Relaxed structures: Fm-3m Al(111) on Pnnm CaCl2(010)

11 cells of Al(111) on 3 of CaCl2(010), with [2-31] along [101]; the film is strained by +2.1% and +0.2% in the plane and −0.7% along its normal. The learned potential PET-MAD placed the film on the substrate, for up to three pairs of terminations. DFT then relaxed up to 6 Å on each side of the interface, with the rest of the substrate held and the rest of the film rigid, and the same atoms of each slab alone.

The interface (Al66Ca18Cl36), relaxed in r2SCAN+rVV10:
120
Lattice="4.1424 6.2035 0 -8.2848 6.2035 0 0 0 46.08" pbc="T T F"
Cl -4.138 4.191 6.968
Cl 0.005 4.191 6.968
Cl -4.138 10.395 6.968
Ca -2.068 3.147 8.253
Ca 2.074 3.147 8.253
Ca -2.068 9.351 8.253
Cl 0.004 1.544 9.209
Cl -4.138 7.747 9.209
Cl 0.004 7.747 9.209
Cl -6.212 4.706 10.457
Cl -2.07 4.706 10.457
Cl 2.073 4.706 10.457
Ca 0 0 11.447
Ca -4.142 6.204 11.447
Ca 0 6.204 11.447
Cl -6.214 7.627 12.52
Cl -2.071 7.627 12.52
Cl 2.071 7.627 12.52
Cl -4.142 4.525 13.595
Cl 0 4.525 13.595
Cl -4.142 10.728 13.595
Ca -2.071 3.102 14.675
Ca 2.071 3.102 14.675
Ca -2.071 9.305 14.675
Cl 0 1.679 15.756
Cl -4.142 7.882 15.756
Cl 0 7.882 15.756
Cl -6.214 4.78 16.83
Cl -2.071 4.78 16.83
Cl 2.071 4.78 16.83
Ca 0 0 17.911
Ca -4.142 6.203 17.911
Ca 0 6.204 17.911
Cl -6.214 7.627 18.991
Cl -2.071 7.627 18.991
Cl 2.071 7.627 18.991
Cl -4.142 4.525 20.066
Cl 0 4.525 20.066
Cl -4.142 10.728 20.066
Ca 2.067 3.1 21.106
Ca -2.066 9.304 21.125
Ca -2.072 3.089 21.177
Cl 0.032 1.525 21.971
Cl -0.024 7.761 22.034
Cl -4.151 7.859 22.169
Cl -6.155 4.773 23.326
Cl -2.078 4.844 23.341
Cl 1.998 4.637 23.394
Ca 4.084 6.185 24.187
Ca 0.033 6.301 24.332
Ca -4.135 6.299 24.391
Cl -2.008 1.695 24.812
Cl -2.008 7.974 25.05
Cl -6.358 7.783 25.087
Al -1.783 8.046 27.529
Al -6.667 7.5 27.565
Al -1.017 2.411 27.714
Al -3.676 3.522 27.728
Al 1.242 4.12 27.719
Al -1.4 5.203 27.686
Al 3.511 5.806 27.721
Al -2.14 10.866 27.706
Al -4.041 6.349 27.782
Al 0.83 6.912 27.767
Al -4.41 9.191 27.776
Al 0.606 2.585 29.998
Al -2.036 3.73 30.007
Al 2.865 4.307 30.016
Al -4.671 4.851 30.005
Al 0.217 5.408 29.995
Al -7.296 5.987 29.99
Al -2.392 6.557 29.986
Al 2.496 7.116 30.007
Al -5.057 7.678 30.009
Al -0.167 8.233 30.01
Al -2.776 9.357 30
Al -0.023 1.092 32.262
Al -2.659 2.22 32.262
Al -0.4 3.912 32.262
Al -3.036 5.04 32.262
Al 1.86 5.604 32.262
Al -5.672 6.168 32.262
Al -0.777 6.732 32.262
Al -3.413 7.86 32.262
Al -6.049 8.988 32.262
Al -1.153 9.552 32.262
Al -3.789 10.679 32.262
Al -1.028 2.408 34.542
Al -3.664 3.536 34.542
Al 1.232 4.1 34.542
Al -1.404 5.228 34.542
Al 3.491 5.792 34.542
Al -4.04 6.356 34.542
Al 0.855 6.92 34.542
Al -6.676 7.484 34.542
Al -1.781 8.048 34.542
Al -4.417 9.176 34.542
Al -2.157 10.867 34.542
Al 0.605 2.587 36.818
Al -2.031 3.715 36.818
Al -4.667 4.843 36.818
Al 0.228 5.407 36.818
Al -7.303 5.971 36.818
Al -2.408 6.535 36.818
Al 2.488 7.098 36.818
Al -5.044 7.662 36.818
Al -0.148 8.226 36.818
Al -2.784 9.354 36.818
Al -5.42 10.482 36.818
Al -0.017 1.074 39.12
Al -2.653 2.202 39.12
Al -0.393 3.894 39.12
Al -3.029 5.022 39.12
Al 1.866 5.586 39.12
Al -5.665 6.15 39.12
Al -0.77 6.714 39.12
Al -3.406 7.841 39.12
Al -6.042 8.969 39.12
Al -1.146 9.533 39.12
Al -3.782 10.661 39.12

The strained slab of Fm-3m Al(111) alone (Al66), relaxed in r2SCAN+rVV10:
66
Lattice="4.1424 6.2035 0 -8.2848 6.2035 0 0 0 25.6" pbc="T T F"
Al -1.032 2.417 7.082
Al -3.668 3.545 7.082
Al 1.228 4.109 7.082
Al -1.409 5.237 7.082
Al 3.487 5.8 7.082
Al -4.045 6.364 7.082
Al 0.851 6.928 7.082
Al -6.681 7.492 7.082
Al -1.785 8.056 7.082
Al -4.421 9.184 7.082
Al -2.162 10.876 7.082
Al 0.606 2.597 9.384
Al -2.03 3.725 9.384
Al -4.666 4.853 9.384
Al 0.229 5.417 9.384
Al -7.303 5.981 9.384
Al -2.407 6.545 9.384
Al 2.489 7.108 9.384
Al -5.043 7.672 9.384
Al -0.147 8.236 9.384
Al -2.784 9.364 9.384
Al -5.42 10.492 9.384
Al -0.021 1.083 11.66
Al -2.657 2.211 11.66
Al -0.398 3.903 11.66
Al -3.034 5.031 11.66
Al 1.862 5.595 11.66
Al -5.67 6.159 11.66
Al -0.774 6.723 11.66
Al -3.41 7.851 11.66
Al -6.046 8.979 11.66
Al -1.151 9.542 11.66
Al -3.787 10.67 11.66
Al -1.025 2.399 13.94
Al -3.662 3.527 13.94
Al 1.234 4.091 13.94
Al -1.402 5.219 13.94
Al 3.494 5.783 13.94
Al -4.038 6.347 13.94
Al 0.858 6.911 13.94
Al -6.674 7.475 13.94
Al -1.778 8.039 13.94
Al -4.415 9.166 13.94
Al -2.155 10.858 13.94
Al 0.607 2.578 16.216
Al -2.029 3.706 16.216
Al -4.665 4.833 16.216
Al 0.231 5.397 16.216
Al -7.301 5.961 16.216
Al -2.405 6.525 16.216
Al 2.49 7.089 16.216
Al -5.042 7.653 16.216
Al -0.146 8.217 16.216
Al -2.782 9.345 16.216
Al -5.418 10.473 16.216
Al -0.014 1.065 18.518
Al -2.65 2.193 18.518
Al -0.391 3.885 18.518
Al -3.027 5.013 18.518
Al 1.869 5.577 18.518
Al -5.663 6.141 18.518
Al -0.768 6.704 18.518
Al -3.404 7.832 18.518
Al -6.04 8.96 18.518
Al -1.144 9.524 18.518
Al -3.78 10.652 18.518
